Relaxed crystal structures

Nb2O5 (C2), relaxed in r2SCAN+rVV10:
{"group": "C2", "cell": {"a": 5.963, "b": 5.07, "c": 5.73, "beta": 117.22}, "sites": [["Nb", "4c", 0.1914, 0, 0.792], ["O", "2a", 0, 0.2333, 0], ["O", "4c", 0.0729, 0.6659, 0.848], ["O", "4c", 0.1768, 0.0247, 0.4585]]}

NbO2Cl (P21/m), relaxed in r2SCAN+rVV10:
{"group": "P2_1/m", "cell": {"a": 3.858, "b": 3.625, "c": 9.314, "beta": 102.54}, "sites": [["Nb", "2e", 0.1058, 0.25, 0.1589], ["O", "2e", -0.0059, 0.75, 0.0696], ["O", "2e", 0.581, 0.25, 0.1812], ["Cl", "2e", 0.1787, 0.75, 0.3662]]}

Y2NbO4N (Pnma), relaxed in r2SCAN+rVV10:
{"group": "Pnma", "cell": {"a": 10.446, "b": 3.695, "c": 11.467}, "sites": [["Y", "4c", 0.1205, 0.25, 0.229], ["Y", "4c", 0.135, 0.25, 0.557], ["Nb", "4c", 0.1699, 0.25, 0.8851], ["O", "4c", 0.4904, 0.25, 0.1045], ["O", "4c", 0.2208, 0.25, 0.0502], ["O", "4c", 0.2512, 0.25, 0.7286], ["O", "4c", 0.497, 0.25, 0.6541], ["N", "4c", 0.2625, 0.25, 0.3874]]}

Ac2NbO4N (Pnma), relaxed in r2SCAN+rVV10:
{"group": "Pnma", "cell": {"a": 11.437, "b": 4.031, "c": 11.924}, "sites": [["Ac", "4c", 0.0953, 0.25, 0.2171], ["Ac", "4c", 0.1368, 0.25, 0.5593], ["Nb", "4c", 0.1932, 0.25, 0.8716], ["O", "4c", 0.4898, 0.25, 0.1014], ["O", "4c", 0.2234, 0.25, 0.0334], ["O", "4c", 0.2798, 0.25, 0.7277], ["O", "4c", 0.5364, 0.25, 0.67], ["N", "4c", 0.2638, 0.25, 0.3746]]}

Ca2NbO3N (Pca21), relaxed in r2SCAN:
{"group": "Pca2_1", "cell": {"a": 5.731, "b": 5.67, "c": 11.655}, "sites": [["Ca", "4a", 0.0385, 0.76, 0.35], ["Ca", "4a", 0.9458, 0.7323, 0.6493], ["Nb", "4a", 0.0201, 0.7653, 0.0041], ["N", "4a", 0.2795, 0.9629, 0.0306], ["O", "4a", 0.693, 0.5362, 0.971], ["O", "4a", 0.9584, 0.6581, 0.1663], ["O", "4a", 0.0164, 0.8309, 0.8349]]}

Sr2NbO3N (Cmc21), relaxed in r2SCAN:
{"group": "Cmc2_1", "cell": {"a": 12.478, "b": 5.804, "c": 5.74}, "sites": [["Sr", "8b", 0.1442, 0.2735, 0], ["Nb", "4a", 0, 0.7693, 0.0035], ["N", "4a", 0, 1.0018, 0.2349], ["O", "4a", 0, 0.4971, 0.7335], ["O", "8b", 0.1609, 0.7258, 0.9793]]}

TiNbO3N (Imm2), relaxed in r2SCAN:
{"group": "Imm2", "cell": {"a": 3.813, "b": 3.889, "c": 9.917}, "sites": [["Nb", "2a", 0, 0, 0], ["Ti", "2b", 0, 0.5, 0.2373], ["N", "2b", 0, 0.5, 0.0473], ["O", "2a", 0, 0, 0.2118], ["O", "2b", 0, 0.5, 0.4553], ["O", "2a", 0, 0, 0.7933]]}

Ca2NbO3N (P212121), relaxed in r2SCAN+rVV10:
{"group": "P2_12_12_1", "cell": {"a": 5.738, "b": 5.764, "c": 11.387}, "sites": [["Ca", "4a", 0.0176, 0.0568, 0.3525], ["Ca", "4a", 0.9766, 1.0454, 0.6455], ["Nb", "4a", 0.0068, 0.0293, 0.0009], ["N", "4a", 0.2211, 0.2754, 0.0261], ["O", "4a", 0.752, 0.7323, 0.9748], ["O", "4a", 0.922, 0.9623, 0.1682], ["O", "4a", 0.0735, -0.0337, 0.8318]]}

Ca2NbO3N (Pca21), relaxed in r2SCAN+rVV10:
{"group": "Pca2_1", "cell": {"a": 5.701, "b": 5.653, "c": 11.637}, "sites": [["Ca", "4a", 0.0387, 0.7595, 0.35], ["Ca", "4a", 0.9471, 0.7332, 0.6494], ["Nb", "4a", 0.0185, 0.7649, 0.004], ["N", "4a", 0.2798, 0.9634, 0.0306], ["O", "4a", 0.6954, 0.537, 0.9708], ["O", "4a", 0.9592, 0.6577, 0.1666], ["O", "4a", 0.0175, 0.8305, 0.8345]]}

Ba2NbO3N (Imm2), relaxed in r2SCAN:
{"group": "Imm2", "cell": {"a": 4.08, "b": 13.342, "c": 4.273}, "sites": [["Ba", "4d", 0, 0.3541, 0], ["Nb", "2a", 0, 0, 0.0198], ["O", "2b", 0, 0.5, 0.4667], ["O", "4d", 0, 0.1516, 0.9607], ["N", "2a", 0, 0, 0.4508]]}

Sr2NbO3N (Imm2), relaxed in r2SCAN+rVV10:
{"group": "Imm2", "cell": {"a": 3.991, "b": 12.54, "c": 4.145}, "sites": [["Sr", "4d", 0, 0.3545, 0], ["Nb", "2a", 0, 0, 0.0066], ["O", "2b", 0, 0.5, 0.4548], ["O", "4d", 0, 0.1611, 0.9438], ["N", "2a", 0, 0, 0.4526]]}

Sr2NbO3N (Cc), relaxed in r2SCAN+rVV10:
{"group": "Cc", "cell": {"a": 5.75, "b": 12.443, "c": 5.805, "beta": 92.12}, "sites": [["Sr", "4a", 0, 0.1033, 0], ["Sr", "4a", 0.0006, 0.3949, 0.9738], ["Nb", "4a", 0.0039, 0.2512, 0.4761], ["O", "4a", 0.225, 0.2351, 0.7481], ["O", "4a", 0.4594, 0.4104, 0.95], ["O", "4a", 0.4676, 0.0887, 0.0373], ["N", "4a", 0.2263, 0.261, 0.2547]]}
